Relaxed structures: ZrNbO4F

In ZrNbO4F, a fraction x of the Nb atoms was replaced by Ta. Every composition used one cell of 14 atoms with 2 of these sites, and the atoms and the lattice relaxed.

ZrNbO4F (P2221), relaxed in TM (VASP):
{"group": "P222_1", "cell": {"a": 4.157, "b": 6.224, "c": 7.229}, "sites": [["F", "2d", 0.5, 0.4318, 0.25], ["Nb", "2a", 0.1014, 0, 0.5], ["O", "2a", 0.4742, 0, 0], ["O", "2c", 0, 0.1086, 0.25], ["O", "4e", 0.0175, 0.31, 0.5551], ["Zr", "2c", 0, 0.4528, 0.25]]}

Zr2TaNbO8F2 (P2), relaxed in PBEsol (our DFT code):
{"group": "P2", "cell": {"a": 6.198, "b": 4.108, "c": 7.24, "beta": 90.04}, "sites": [["F", "2e", 0.4353, 0.4994, 0.7493], ["Nb", "1b", 0, 0.0912, 0.5], ["O", "1a", 0, 0.4773, 0], ["O", "1b", 0, 0.5212, 0.5], ["O", "2e", 0.1107, 0.9991, 0.7499], ["O", "2e", 0.3099, 0.0141, 0.4444], ["O", "2e", 0.3103, 0.9855, 0.0559], ["Ta", "1a", 0, 0.9155, 0], ["Zr", "2e", 0.4543, 0.9994, 0.7497]]}

Zr2TaNbO8F2 (P2), relaxed in r2SCAN (our DFT code):
{"group": "P2", "cell": {"a": 6.217, "b": 4.125, "c": 7.255, "beta": 90.02}, "sites": [["F", "2e", 0.435, 0.4994, 0.7494], ["Nb", "1b", 0, 0.092, 0.5], ["O", "1a", 0, 0.4801, 0], ["O", "1b", 0, 0.5188, 0.5], ["O", "2e", 0.1104, 0.9992, 0.7501], ["O", "2e", 0.3096, 0.0138, 0.4445], ["O", "2e", 0.3096, 0.9855, 0.056], ["Ta", "1a", 0, 0.9146, 0], ["Zr", "2e", 0.4556, 0.9993, 0.7498]]}

Zr2TaNbO8F2 (P2), relaxed in TM (VASP):
{"group": "P2", "cell": {"a": 6.229, "b": 4.137, "c": 7.25, "beta": 90.05}, "sites": [["F", "2e", 0.4309, 0.4995, 0.7491], ["Nb", "1b", 0, 0.0984, 0.5], ["O", "1a", 0, 0.4731, 0], ["O", "1b", 0, 0.5251, 0.5], ["O", "2e", 0.1092, 0.9989, 0.7497], ["O", "2e", 0.3098, 0.0163, 0.4447], ["O", "2e", 0.3103, 0.9833, 0.0555], ["Ta", "1a", 0, 0.9087, 0], ["Zr", "2e", 0.4538, 0.9994, 0.7497]]}

ZrTaO4F (P2221), relaxed in PBEsol (our DFT code):
{"group": "P222_1", "cell": {"a": 4.087, "b": 6.205, "c": 7.258}, "sites": [["F", "2d", 0.5, 0.434, 0.25], ["O", "2a", 0.4782, 0, 0], ["O", "2c", 0, 0.1111, 0.25], ["O", "4e", 0.0132, 0.3102, 0.5561], ["Ta", "2a", 0.0808, 0, 0.5], ["Zr", "2c", 0, 0.4554, 0.25]]}

ZrTaO4F (P2221), relaxed in r2SCAN (our DFT code):
{"group": "P222_1", "cell": {"a": 4.102, "b": 6.221, "c": 7.269}, "sites": [["F", "2d", 0.5, 0.4337, 0.25], ["O", "2a", 0.4807, 0, 0], ["O", "2c", 0, 0.1105, 0.25], ["O", "4e", 0.0132, 0.3096, 0.556], ["Ta", "2a", 0.0819, 0, 0.5], ["Zr", "2c", 0, 0.4564, 0.25]]}

ZrTaO4F (P2221), relaxed in TM (VASP):
{"group": "P222_1", "cell": {"a": 4.118, "b": 6.236, "c": 7.269}, "sites": [["F", "2d", 0.5, 0.4296, 0.25], ["O", "2a", 0.474, 0, 0], ["O", "2c", 0, 0.1098, 0.25], ["O", "4e", 0.0155, 0.3102, 0.5557], ["Ta", "2a", 0.088, 0, 0.5], ["Zr", "2c", 0, 0.4549, 0.25]]}
